K3BaSe2I (P4/mmm)

This crystal was built from K3BaSe2Br (P4/mmm; itself a randomly generated crystal) by replacing Br by I.

VASP relaxed the cell in PBEsol, with PBE PAW potentials (K_sv, Se, I, Ba_sv_GW), a 520 eV cutoff, Gaussian smearing of 0.02 eV. That geometry also served for G0W0@PBE (VASP) and SCAN (GPAW). A copy was also relaxed with the machine-learned potential PET-OMat-S.

Computing times, on virtual CPUs of a shared Intel Xeon server
Method | k-points | One run
PBEsol (VASP) | 4×4×4 | not given
SCAN (GPAW) | 4×4×4 | 5.1 min on 2 CPUs
B3LYP (PySCF) | 2×2×2 | not given
G0W0@PBE (VASP) | 2×2×2 | not given
PET-OMat-S | n/a | under 1 s on 1 CPU
One run is the wall time to compute the 7-atom cell from scratch, at fixed geometry with those k-points, plus any analysis of its bands, orbitals and charges, which differs between methods.

The G0W0@PBE gap is rough, as its k-mesh is coarse. Spin-orbit coupling is left out of the properties listed below, though the crystal holds I. The formation energy's elemental references include the I2 molecule.

Property | Method and value
Band gap (eV) | PBEsol gives 1.02, G0W0@PBE gives 2.07, SCAN gives 1.24
Formation energy (eV/atom) | PBEsol gives −1.363, PET-OMat-S gives −1.358
Volume per atom (Å³) | PBEsol gives 41.67, PET-OMat-S gives 44.31
Bulk modulus (GPa) | PET-OMat-S gives 19
Harmonic-mean electron mass (m_e) | PBEsol gives 0.332
Shear modulus (GPa) | PET-OMat-S gives 8
Debye temperature from elasticity (K) | PET-OMat-S gives 154
Highest TO phonon at Γ (cm⁻¹) | PBEsol gives 158, PET-OMat-S gives 142

In PBEsol the gap is direct; the valence edge is mainly Se p.

At 0 K, PBEsol finds a vibration that is very soft or unstable.

The crystal is tetragonal (P4/mmm). Its primitive cell in fractional coordinates:
a, b, c = 6.617, 6.617, 6.663 Å; α, β, γ = 90°, 90°, 90°
K 0.5 0 0
K 0 0.5 0
K 0.5 0.5 0.5
Se 0.5 0 0.5
Se 0 0.5 0.5
I 0 0 0
Ba 0 0 0.5

Ba has 2 I at 3.33 and 4 Se at 3.31 Å.